Relaxed structures from a DFT study of cyclo[CH(SiH)CHCHCHCH] adsorbed on Ni-terminated δ-Ni2Si(100) (axes b < a < c)

They can include metastable forms and reference structures, such as a clean host or a free molecule. Learned potentials proposed many of the starting structures, and made any amorphous part.

A slab (C5H6Ni48Si25), relaxed in rev-vdW-DF2 with the first 32 atoms held:
84
Lattice="10.2355 0 0 -0.551 10.2207 0 0 0 22.5" pbc="T T F"
Ni 0.311 1.679 6
Ni 7.85 4.234 6
Ni 5.154 6.789 6
Ni 2.457 9.344 6
Ni 4.737 0.949 6.646
Ni 2.041 3.504 6.646
Ni 9.58 6.059 6.646
Ni 6.883 8.614 6.646
Si 9.008 0.055 6.872
Si 6.311 2.61 6.872
Si 3.615 5.165 6.872
Si 0.918 7.72 6.872
Si 2.542 1.332 7.232
Si -0.155 3.887 7.232
Si 7.384 6.443 7.232
Si 4.687 8.998 7.232
Ni 8.507 2.226 7.459
Ni 5.81 4.782 7.459
Ni 3.114 7.337 7.459
Ni 0.417 9.892 7.459
Ni 6.777 0.401 8.104
Ni 4.081 2.956 8.104
Ni 1.384 5.511 8.104
Ni 8.923 8.067 8.104
Ni 0.762 2.154 8.508
Ni 8.3 4.709 8.508
Ni 5.604 7.264 8.508
Ni 2.907 9.819 8.508
Ni 9.268 0.329 9.154
Ni 6.571 2.884 9.154
Ni 3.874 5.439 9.154
Ni 1.178 7.994 9.154
Si 4.99 1.24 9.326
Si 9.856 6.327 9.333
Si 7.143 8.89 9.271
Si 2.301 3.78 9.358
Si 6.069 5.031 9.716
Si 8.72 2.473 9.799
Si 3.351 7.581 9.777
Si 0.651 10.127 9.794
Ni 2.785 1.59 9.934
Ni 0.078 4.136 9.935
Ni 7.639 6.684 9.878
Ni 4.908 9.257 9.877
Ni 7.156 0.848 10.579
Ni 4.585 3.497 10.613
Ni 1.838 6.009 10.571
Ni 9.349 8.469 10.582
Ni 0.32 1.691 11.042
Ni 5.174 6.712 11.02
Ni 7.767 4.244 11.108
Ni 2.473 9.307 11.083
Ni 6.801 8.541 11.442
Ni 4.717 0.966 11.554
Ni 1.969 3.433 11.577
Ni 9.58 6.04 11.564
Si 8.374 10.19 12.031
Si 3.474 5.03 12.169
Si 7.422 6.386 12.154
Si 4.611 9.062 12.16
Si 2.515 1.276 12.258
Ni 8.465 2.174 12.259
Si 6.234 2.525 12.3
Si 10.023 3.865 12.264
Si 0.852 7.633 12.321
Ni 0.366 9.843 12.252
Ni 3.157 7.283 12.428
Ni 5.78 4.792 12.633
Ni 4.004 2.9 12.917
Ni 1.334 5.44 12.918
Ni 6.789 0.251 12.987
Ni 8.766 8.072 12.985
Si 5.122 6.811 13.456
H 5.426 5.203 14.118
C 7.657 7.694 14.729
C 5.924 9.355 14.73
C 6.141 7.848 14.759
C 8.251 8.977 14.809
C 7.181 10.003 14.811
H 8.12 6.789 15.126
H 5.002 9.778 15.133
H 7.895 0.773 15.239
H 9.235 9.18 15.235
H 5.776 7.465 15.735

A slab (C5H6Ni48Si25), relaxed in rev-vdW-DF2 with the first 32 atoms held:
84
Lattice="10.2355 0 0 -0.551 10.2207 0 0 0 22.5" pbc="T T F"
Ni 0.311 1.679 6
Ni 7.85 4.234 6
Ni 5.154 6.789 6
Ni 2.457 9.344 6
Ni 4.737 0.949 6.646
Ni 2.041 3.504 6.646
Ni 9.58 6.059 6.646
Ni 6.883 8.614 6.646
Si 9.008 0.055 6.872
Si 6.311 2.61 6.872
Si 3.615 5.165 6.872
Si 0.918 7.72 6.872
Si 2.542 1.332 7.232
Si -0.155 3.887 7.232
Si 7.384 6.443 7.232
Si 4.687 8.998 7.232
Ni 8.507 2.226 7.459
Ni 5.81 4.782 7.459
Ni 3.114 7.337 7.459
Ni 0.417 9.892 7.459
Ni 6.777 0.401 8.104
Ni 4.081 2.956 8.104
Ni 1.384 5.511 8.104
Ni 8.923 8.067 8.104
Ni 0.762 2.154 8.508
Ni 8.3 4.709 8.508
Ni 5.604 7.264 8.508
Ni 2.907 9.819 8.508
Ni 9.268 0.329 9.154
Ni 6.571 2.884 9.154
Ni 3.874 5.439 9.154
Ni 1.178 7.994 9.154
Si 7.129 8.874 9.219
Si 4.982 1.237 9.362
Si 2.302 3.779 9.368
Si 9.855 6.32 9.364
Si 8.733 2.479 9.765
Si 6.04 5.016 9.802
Si 3.335 7.579 9.802
Si 0.656 10.132 9.766
Ni 7.631 6.683 9.884
Ni 4.914 9.258 9.883
Ni 2.774 1.582 9.958
Ni 0.082 4.133 9.958
Ni 4.494 3.404 10.537
Ni 1.809 5.948 10.537
Ni 7.14 0.921 10.596
Ni 9.422 8.458 10.597
Ni 0.36 1.731 10.976
Ni 7.896 4.23 11.054
Ni 5.153 6.79 11.087
Ni 2.449 9.39 11.055
Ni 6.829 8.559 11.398
Ni 4.746 0.898 11.608
Ni 2.03 3.493 11.602
Ni 9.527 6.066 11.61
Si 8.384 10.199 11.781
Ni 5.798 4.717 12.248
Si 7.344 6.423 12.191
Ni 3.049 7.322 12.248
Si 4.668 8.958 12.19
Si 2.558 1.312 12.303
Ni 8.561 2.172 12.33
Si 6.279 2.488 12.314
Si -0.176 3.903 12.303
Si 3.559 5.107 12.326
Si 0.796 7.683 12.317
Ni 0.358 9.944 12.332
Ni 4.075 2.919 12.897
Ni 1.346 5.505 12.898
Ni 6.898 0.227 12.993
Ni 8.738 8.181 12.996
Si 10.118 1.23 13.77
H 0.785 2.181 14.513
C 7.573 8.277 14.801
C 6.498 9.297 14.8
C 7.636 0.346 14.949
C 8.81 8.928 14.952
C 9.137 0.199 15.092
H 7.377 7.235 15.052
H 5.467 9.049 15.052
H 7.116 1.228 15.325
H 9.716 8.454 15.33
H 9.466 0.547 16.091

A slab (C5H6Ni48Si25), relaxed in rev-vdW-DF2 with the first 32 atoms held:
84
Lattice="10.2355 0 0 -0.551 10.2207 0 0 0 22.5" pbc="T T F"
Ni 0.311 1.679 6
Ni 7.85 4.234 6
Ni 5.154 6.789 6
Ni 2.457 9.344 6
Ni 4.737 0.949 6.646
Ni 2.041 3.504 6.646
Ni 9.58 6.059 6.646
Ni 6.883 8.614 6.646
Si 9.008 0.055 6.872
Si 6.311 2.61 6.872
Si 3.615 5.165 6.872
Si 0.918 7.72 6.872
Si 2.542 1.332 7.232
Si -0.155 3.887 7.232
Si 7.384 6.443 7.232
Si 4.687 8.998 7.232
Ni 8.507 2.226 7.459
Ni 5.81 4.782 7.459
Ni 3.114 7.337 7.459
Ni 0.417 9.892 7.459
Ni 6.777 0.401 8.104
Ni 4.081 2.956 8.104
Ni 1.384 5.511 8.104
Ni 8.923 8.067 8.104
Ni 0.762 2.154 8.508
Ni 8.3 4.709 8.508
Ni 5.604 7.264 8.508
Ni 2.907 9.819 8.508
Ni 9.268 0.329 9.154
Ni 6.571 2.884 9.154
Ni 3.874 5.439 9.154
Ni 1.178 7.994 9.154
Si 4.987 1.233 9.319
Si 9.845 6.321 9.333
Si 7.138 8.883 9.305
Si 2.294 3.774 9.357
Si 0.666 10.154 9.706
Si 8.752 2.476 9.767
Si 6.048 5.039 9.787
Si 3.35 7.589 9.784
Ni 2.77 1.581 9.944
Ni 7.638 6.707 9.927
Ni 4.93 9.264 9.905
Ni 0.077 4.123 9.957
Ni 4.482 3.427 10.523
Ni 1.834 5.92 10.511
Ni 7.204 0.904 10.593
Ni 9.439 8.548 10.645
Ni 5.221 6.867 11.042
Ni 0.327 1.6 11.069
Ni 7.883 4.23 11.056
Ni 2.375 9.373 11.076
Ni 4.694 0.907 11.536
Ni 6.873 8.631 11.538
Ni 1.987 3.453 11.595
Ni 9.53 6.054 11.563
Si 9.007 0.003 11.941
Si 6.225 2.577 12.111
Si 0.881 7.664 12.051
Ni 5.766 4.79 12.215
Ni 3.103 7.278 12.197
Si 4.623 8.971 12.216
Si 2.513 1.301 12.268
Si -0.189 3.884 12.301
Si 3.522 5.06 12.299
Si 7.367 6.452 12.257
Ni 8.489 2.22 12.4
Ni 0.429 9.883 12.733
Ni 4.056 2.897 12.871
Ni 1.33 5.501 12.852
Ni 6.643 0.353 12.957
Ni 8.865 8.063 13.046
Si 8.364 0.985 14.194
H 6.887 0.271 14.559
H 1.79 8.744 14.665
C 0.728 8.994 14.656
C 0.742 0.064 14.822
C -0.342 7.999 14.843
H 1.331 0.953 15.046
H -0.159 6.938 15.021
C 8.689 8.678 15.094
C 8.987 10.155 15.268
H 7.783 8.225 15.494
H 9.433 0.232 16.331

A slab (C5H6Ni48Si25), relaxed in rev-vdW-DF2 with the first 32 atoms held:
84
Lattice="10.2355 0 0 -0.551 10.2207 0 0 0 22.5" pbc="T T F"
Ni 0.311 1.679 6
Ni 7.85 4.234 6
Ni 5.154 6.789 6
Ni 2.457 9.344 6
Ni 4.737 0.949 6.646
Ni 2.041 3.504 6.646
Ni 9.58 6.059 6.646
Ni 6.883 8.614 6.646
Si 9.008 0.055 6.872
Si 6.311 2.61 6.872
Si 3.615 5.165 6.872
Si 0.918 7.72 6.872
Si 2.542 1.332 7.232
Si -0.155 3.887 7.232
Si 7.384 6.443 7.232
Si 4.687 8.998 7.232
Ni 8.507 2.226 7.459
Ni 5.81 4.782 7.459
Ni 3.114 7.337 7.459
Ni 0.417 9.892 7.459
Ni 6.777 0.401 8.104
Ni 4.081 2.956 8.104
Ni 1.384 5.511 8.104
Ni 8.923 8.067 8.104
Ni 0.762 2.154 8.508
Ni 8.3 4.709 8.508
Ni 5.604 7.264 8.508
Ni 2.907 9.819 8.508
Ni 9.268 0.329 9.154
Ni 6.571 2.884 9.154
Ni 3.874 5.439 9.154
Ni 1.178 7.994 9.154
Si 2.295 3.772 9.238
Si 5.008 1.217 9.34
Si 9.832 6.344 9.339
Si 7.142 8.888 9.359
Si 8.735 2.47 9.775
Si 6.042 5.013 9.795
Si 3.332 7.581 9.795
Si 0.648 10.133 9.774
Ni 2.787 1.568 9.884
Ni 0.067 4.145 9.884
Ni 7.62 6.688 9.933
Ni 4.92 9.247 9.933
Ni 7.227 0.886 10.569
Ni 4.514 3.36 10.573
Ni 1.764 5.966 10.573
Ni 9.383 8.542 10.569
Ni 0.337 1.706 10.999
Ni 7.87 4.207 11.076
Ni 5.156 6.792 11.05
Ni 2.429 9.363 11.076
Ni 2.008 3.47 11.409
Ni 4.71 0.936 11.57
Ni 9.568 6.031 11.569
Ni 6.806 8.533 11.581
Si 3.554 5.102 12.036
Si 2.535 1.306 12.187
Si -0.182 3.879 12.186
Si 8.317 10.128 12.164
Si 6.246 2.518 12.3
Ni 5.771 4.725 12.268
Si 7.369 6.378 12.256
Ni 3.059 7.295 12.268
Si 0.83 7.651 12.299
Si 4.623 8.979 12.256
Ni 8.559 2.168 12.388
Ni 0.356 9.942 12.388
Ni 6.717 0.333 12.904
Ni 8.858 8.003 12.904
Ni 3.919 2.969 12.972
Ni 1.403 5.352 12.971
Si 0.081 1.437 13.777
C 2.787 2.557 14.687
C 1.275 2.699 14.736
C 1.05 4.202 14.686
C 3.38 3.845 14.792
C 2.303 4.864 14.791
H 9.673 0.757 14.965
H 3.256 1.655 15.087
H 0.123 4.62 15.085
H 4.351 4.046 15.247
H 2.45 5.844 15.247
H 0.976 2.384 15.76
